Relaxed point defects in MoSe2 (R3m)

Each is one defect in a periodic cell, named by the atoms that it adds and removes. Nearby atoms may have rearranged, and its site needn't be the most stable one. Unless it was free, the lattice is the bulk crystal's, which may come from another functional.

One interstitial Ni atom (Mo16NiSe32, charge +2, atomic moments summing to 1.9 μB), relaxed in HSE06:
49
Lattice="6.6165 -3.82 -6.5329 0 7.64 -6.5329 6.6165 3.82 6.5329" pbc="T T T"
Ni 8.271 4.774 -9.695
Se 6.57 3.794 -8.177
Mo 8.273 4.773 -6.554
Mo 4.954 -0.951 -6.517
Mo 3.315 1.911 -6.519
Mo 6.629 1.885 -6.547
Mo 1.656 4.761 -6.513
Mo 4.95 4.795 -6.546
Se 6.648 -1.925 -4.913
Se 8.273 0.949 -4.903
Se 4.972 0.963 -4.89
Se 3.324 3.821 -4.888
Se 6.622 3.821 -4.926
Se 9.923 3.821 -4.926
Se 1.657 6.718 -4.912
Se 4.961 6.688 -4.903
Se 8.272 6.679 -4.928
Se 11.584 6.688 -4.902
Se 4.95 -0.949 -1.666
Se 1.656 4.76 -1.665
Se 8.272 -0.906 -1.649
Se 3.326 1.919 -1.644
Se 6.612 1.931 -1.632
Se 9.932 1.93 -1.631
Se 13.218 1.919 -1.643
Se 4.98 4.76 -1.63
Se 8.272 4.777 -1.621
Se 11.564 4.76 -1.63
Se 3.357 7.614 -1.644
Se 6.64 7.635 -1.629
Se 9.904 7.635 -1.629
Se 8.272 10.484 -1.64
Mo 3.318 -0.004 -0.029
Mo 6.593 -0.001 -0.017
Mo 9.953 -0.001 -0.016
Mo 1.657 2.871 -0.029
Mo 4.975 2.87 0.015
Mo 8.273 2.858 0.013
Mo 3.3 5.706 -0.014
Mo 6.614 5.732 0.014
Mo 4.979 8.615 -0.012
Se 3.282 1.894 1.619
Se 6.622 1.896 1.641
Se 9.923 1.896 1.641
Se 4.957 4.783 1.643
Se 6.605 7.641 1.645
Se 8.272 4.773 1.651
Se 4.977 2.871 4.867
Mo 6.612 3.815 6.504

One interstitial Ni atom (Mo16NiSe32, charge +1, atomic moments summing to 0.9 μB), loosely relaxed in HSE06:
49
Lattice="6.6165 -3.82 -6.5329 0 7.64 -6.5329 6.6165 3.82 6.5329" pbc="T T T"
Se 6.618 3.822 -8.18
Se 11.577 6.686 -8.042
Mo 3.312 7.61 -6.55
Mo 6.612 7.61 -6.55
Mo 8.247 -0.94 -6.55
Mo 6.615 1.909 -6.547
Mo 9.9 1.92 -6.548
Mo 4.962 4.775 -6.547
Mo 8.274 4.775 -6.539
Se 6.608 -1.887 -4.887
Se 4.961 0.96 -4.91
Se 8.258 0.961 -4.906
Se 3.312 3.818 -4.911
Se 6.611 3.818 -4.91
Se 9.902 3.815 -4.887
Se 1.668 6.669 -4.888
Se 4.961 6.672 -4.905
Se 8.255 6.669 -4.888
Se 11.578 6.685 -4.891
Se 4.961 -0.964 -1.661
Se 1.645 4.78 -1.658
Se 8.276 4.78 -1.659
Se 8.275 -0.954 -1.641
Se 3.308 1.911 -1.631
Se 6.613 1.911 -1.631
Se 9.925 1.907 -1.643
Se 4.961 4.773 -1.63
Se 11.577 4.772 -1.648
Se 3.31 7.643 -1.641
Se 6.612 7.643 -1.641
Se 9.921 7.642 -1.648
Mo 0.034 0.021 0.027
Mo 9.89 0.021 0.026
Mo 4.961 2.863 0.005
Mo 8.293 2.88 -0.017
Mo 11.578 2.861 -0.007
Mo 6.64 5.74 -0.015
Mo 9.925 5.729 -0.014
Mo 4.962 8.555 0.026
Mo 8.267 8.595 -0.006
Se 3.225 1.862 1.612
Se 6.698 1.862 1.612
Se 9.931 1.933 1.646
Se 8.281 4.781 1.627
Se 4.961 4.865 1.614
Se 6.637 7.635 1.646
Ni 4.962 2.859 2.768
Se 8.263 2.866 4.891
Se 6.613 5.727 4.89
